Relaxed structures from a DFT study of the Cu adatom on Al-terminated D513 Cu2Al3(0001)

They can include metastable forms and reference structures, such as a clean host or a free molecule. Learned potentials proposed many of the starting structures, and made any amorphous part.

A slab (Al54Cu37), relaxed in r2SCAN with the first 36 atoms held:
91
Lattice="6.1526 -10.6565 0 6.1526 10.6565 0 0 0 24" pbc="T T F"
Cu 6.153 -8.288 6.5
Cu 4.102 -4.736 6.5
Cu 8.203 -4.736 6.5
Cu 2.051 -1.184 6.5
Cu 6.153 -1.184 6.5
Cu 10.254 -1.184 6.5
Cu 4.102 2.368 6.5
Cu 8.203 2.368 6.5
Cu 6.153 5.92 6.5
Al 6.153 -5.92 7.451
Al 4.102 -2.368 7.451
Al 8.203 -2.368 7.451
Al 2.051 1.184 7.451
Al 6.153 1.184 7.451
Al 10.254 1.184 7.451
Al 4.102 4.736 7.451
Al 8.203 4.736 7.451
Al 6.153 8.288 7.451
Al 6.153 -8.288 8.946
Al 4.102 -4.736 8.946
Al 8.203 -4.736 8.946
Al 2.051 -1.184 8.946
Al 6.153 -1.184 8.946
Al 10.254 -1.184 8.946
Al 4.102 2.368 8.946
Al 8.203 2.368 8.946
Al 6.153 5.92 8.946
Cu 6.153 -5.92 9.898
Cu 4.102 -2.368 9.898
Cu 8.203 -2.368 9.898
Cu 2.051 1.184 9.898
Cu 6.153 1.184 9.898
Cu 10.254 1.184 9.898
Cu 4.102 4.736 9.898
Cu 8.203 4.736 9.898
Cu 6.153 8.288 9.898
Al 4.102 -7.104 10.724
Al 8.192 -7.098 10.713
Al 2.051 -3.553 10.724
Al 6.152 -3.552 10.724
Al 0 0 10.717
Al 4.102 -0.013 10.713
Al 8.203 0 10.717
Al 6.164 3.559 10.713
Al 4.102 7.104 10.717
Cu 4.102 2.368 11.405
Cu 6.151 -8.289 11.507
Cu 4.102 -4.736 11.497
Cu 8.203 -4.735 11.507
Cu 2.05 -1.185 11.507
Cu 6.154 -1.185 11.507
Cu 10.254 -1.184 11.493
Cu 8.205 2.368 11.507
Cu 6.153 5.921 11.507
Al 6.146 -5.916 12.493
Al 4.102 -2.376 12.493
Al 8.204 -2.368 12.497
Al 2.024 1.169 12.48
Al 6.179 1.169 12.48
Al 10.254 1.183 12.497
Al 8.21 4.74 12.493
Al 4.102 4.767 12.48
Al 6.152 8.289 12.497
Al 4.102 2.368 13.802
Al 6.159 -8.275 14.103
Al 4.102 -4.736 14.093
Al 8.195 -4.749 14.103
Al 2.066 -1.185 14.103
Al 6.137 -1.185 14.103
Al 10.254 -1.184 14.079
Al 8.197 2.382 14.103
Al 6.161 5.907 14.103
Cu 6.145 -5.916 14.914
Cu 4.102 -2.377 14.914
Cu 8.201 -2.37 14.905
Cu 2.091 1.207 14.926
Cu 6.113 1.207 14.926
Cu 10.254 1.187 14.905
Cu 4.102 4.69 14.926
Cu 8.211 4.741 14.914
Cu 6.155 8.287 14.905
Al 4.102 -7.105 15.55
Al 2.05 -3.552 15.55
Al 6.153 -3.552 15.55
Al 10.254 -3.549 15.506
Al 8.206 -0.002 15.506
Al 12.302 -0.002 15.506
Al 8.157 -7.078 15.615
Al 4.102 -0.054 15.614
Al 6.199 3.579 15.614
Cu 4.102 2.368 16.127

A slab (Al54Cu37), relaxed in r2SCAN with the first 36 atoms held:
91
Lattice="6.1526 -10.6565 0 6.1526 10.6565 0 0 0 24" pbc="T T F"
Cu 6.153 -8.288 6.5
Cu 4.102 -4.736 6.5
Cu 8.203 -4.736 6.5
Cu 2.051 -1.184 6.5
Cu 6.153 -1.184 6.5
Cu 10.254 -1.184 6.5
Cu 4.102 2.368 6.5
Cu 8.203 2.368 6.5
Cu 6.153 5.92 6.5
Al 6.153 -5.92 7.451
Al 4.102 -2.368 7.451
Al 8.203 -2.368 7.451
Al 2.051 1.184 7.451
Al 6.153 1.184 7.451
Al 10.254 1.184 7.451
Al 4.102 4.736 7.451
Al 8.203 4.736 7.451
Al 6.153 8.288 7.451
Al 6.153 -8.288 8.946
Al 4.102 -4.736 8.946
Al 8.203 -4.736 8.946
Al 2.051 -1.184 8.946
Al 6.153 -1.184 8.946
Al 10.254 -1.184 8.946
Al 4.102 2.368 8.946
Al 8.203 2.368 8.946
Al 6.153 5.92 8.946
Cu 6.153 -5.92 9.898
Cu 4.102 -2.368 9.898
Cu 8.203 -2.368 9.898
Cu 2.051 1.184 9.898
Cu 6.153 1.184 9.898
Cu 10.254 1.184 9.898
Cu 4.102 4.736 9.898
Cu 8.203 4.736 9.898
Cu 6.153 8.288 9.898
Al 8.203 -7.098 10.711
Al 6.151 -3.553 10.721
Al 4.107 -0.003 10.711
Al 8.203 0.001 10.721
Al 12.3 -0.003 10.711
Al 6.157 3.555 10.722
Al 10.25 3.555 10.722
Al 4.103 7.104 10.721
Al 8.203 7.099 10.722
Cu 6.148 -8.286 11.487
Cu 4.102 -4.736 11.503
Cu 8.203 -4.735 11.501
Cu 2.051 -1.19 11.488
Cu 6.153 -1.185 11.5
Cu 10.253 -1.185 11.5
Cu 4.106 2.371 11.488
Cu 8.203 2.368 11.503
Cu 6.152 5.92 11.503
Al 2.051 1.184 12.414
Al 6.153 -5.911 12.49
Al 4.11 -2.373 12.49
Al 8.204 -2.368 12.496
Al 6.161 1.179 12.49
Al 10.246 1.179 12.49
Al 4.102 4.746 12.49
Al 8.204 4.736 12.499
Al 6.144 8.284 12.49
Al 6.134 -8.277 14.05
Al 2.05 -1.208 14.05
Al 4.122 2.381 14.05
Al 4.101 -4.737 14.1
Al 8.203 -4.744 14.098
Al 6.147 -1.181 14.098
Al 10.261 -1.18 14.098
Al 8.203 2.369 14.1
Al 6.154 5.92 14.1
Cu 2.053 1.183 14.754
Cu 6.157 -5.929 14.91
Cu 4.096 -2.36 14.91
Cu 8.204 -2.368 14.907
Cu 6.143 1.185 14.91
Cu 10.264 1.185 14.91
Cu 4.097 4.728 14.91
Cu 8.204 4.736 14.914
Cu 6.158 8.297 14.91
Al 4.102 -7.105 15.543
Al 2.051 -3.552 15.544
Al 6.154 -3.551 15.529
Al 10.253 -3.551 15.529
Al 8.203 -0.001 15.529
Al 6.153 3.552 15.544
Al 0.002 0.001 15.59
Al 4.099 0.002 15.584
Al 2.051 3.55 15.591
Cu 2.023 1.205 16.989
